Relaxed structures: In0.9375Ga0.0625As/AlAs on In0.46Al0.54As(001)

Each layer is strained to the substrate's lattice, and an alloy is one quasirandom cell.

Bulk In0.9375Ga0.0625As, strained in its (001) plane (In0.9375Ga0.0625As), relaxed in r2SCAN+rVV10:
{"group": "P-4m2", "cell": {"a": 8.286, "c": 12.555}, "sites": [["As", "4j", 0, 0.2498, 0.3749], ["As", "4j", 0, 0.2513, 0.8728], ["As", "4k", 0.2501, 0.5, 0.1252], ["As", "4k", 0.2616, 0.5, 0.6175], ["Ga", "1c", 0.5, 0.5, 0.5], ["In", "1a", 0, 0, 0], ["In", "1b", 0.5, 0.5, 0], ["In", "1d", 0, 0, 0.5], ["In", "2g", 0, 0.5, 0.4999], ["In", "2g", 0, 0.5, 0.9997], ["In", "8l", 0.252, 0.2529, 0.7477]]}

A superlattice of the two layers (24 Al, 48 As, 1 Ga and 23 In atoms), relaxed in r2SCAN:
96
Lattice="8.2859 0 0 0 8.2859 0 0 0 35.233" pbc="T T T"
In 0.003 0.003 0.821
In 4.14 0.003 0.821
In 0.003 4.139 0.821
In 4.14 4.139 0.821
As 2.071 0.013 2.41
As 6.214 0.005 2.393
As 2.071 4.13 2.41
As 6.214 4.138 2.393
In 2.071 2.071 4.017
In 6.214 2.071 3.981
In 2.071 6.214 3.971
In 6.214 6.214 3.962
As 4.148 6.214 5.543
As 8.281 6.214 5.543
As 4.164 2.071 5.588
As 8.265 2.071 5.588
In 4.17 4.164 7.147
In 8.259 4.164 7.147
In 4.17 8.265 7.147
In 8.259 8.265 7.147
As 2.071 0 8.682
As 2.071 4.143 8.682
As 6.214 4.242 8.782
As 6.214 8.187 8.782
In 2.071 2.071 10.254
In 6.214 2.071 10.256
In 2.071 6.214 10.253
Ga 6.214 6.214 10.255
As 4.241 6.214 11.728
As 8.188 6.214 11.728
As 0.001 2.071 11.827
As 4.142 2.071 11.827
In 4.163 4.17 13.363
In 8.266 4.17 13.363
In 4.163 8.259 13.363
In 8.266 8.259 13.363
As 2.071 4.166 14.925
As 2.071 8.263 14.925
As 6.214 4.148 14.968
As 6.214 8.28 14.968
In 2.071 2.071 16.494
In 6.214 2.071 16.537
In 2.071 6.214 16.534
In 6.214 6.214 16.549
As 0.012 2.071 18.119
As 4.131 2.071 18.119
As 0.004 6.214 18.137
As 4.138 6.214 18.137
Al 0.004 0.004 19.47
Al 4.139 0.004 19.47
Al 0.004 4.139 19.47
Al 4.139 4.139 19.47
As 2.071 0.002 20.841
As 6.214 0.003 20.833
As 2.071 4.141 20.841
As 6.214 4.14 20.833
Al 2.071 2.071 22.207
Al 6.214 2.071 22.203
Al 2.071 6.214 22.204
Al 6.214 6.214 22.198
As 4.144 2.071 23.57
As 8.285 2.071 23.57
As 4.144 6.214 23.567
As 8.284 6.214 23.567
Al -0.001 -0.001 24.933
Al 4.144 -0.001 24.933
Al -0.001 4.143 24.933
Al 4.144 4.143 24.933
As 2.071 0 26.297
As 6.214 0 26.298
As 2.071 4.143 26.297
As 6.214 4.143 26.298
Al 2.071 2.071 27.661
Al 6.214 2.071 27.662
Al 2.071 6.214 27.661
Al 6.214 6.214 27.662
As 0 2.071 29.025
As 4.143 2.071 29.025
As 0 6.214 29.025
As 4.143 6.214 29.025
Al 0 0 30.388
Al 4.143 0 30.388
Al 0 4.143 30.388
Al 4.143 4.143 30.388
As 2.071 -0.001 31.751
As 2.071 4.144 31.751
As 6.214 4.144 31.753
As 6.214 8.285 31.753
Al 2.071 2.071 33.113
Al 6.214 2.071 33.116
Al 2.071 6.214 33.115
Al 6.214 6.214 33.119
As 0.002 2.071 34.451
As 4.141 2.071 34.451
As 0.003 6.214 34.457
As 4.14 6.214 34.457
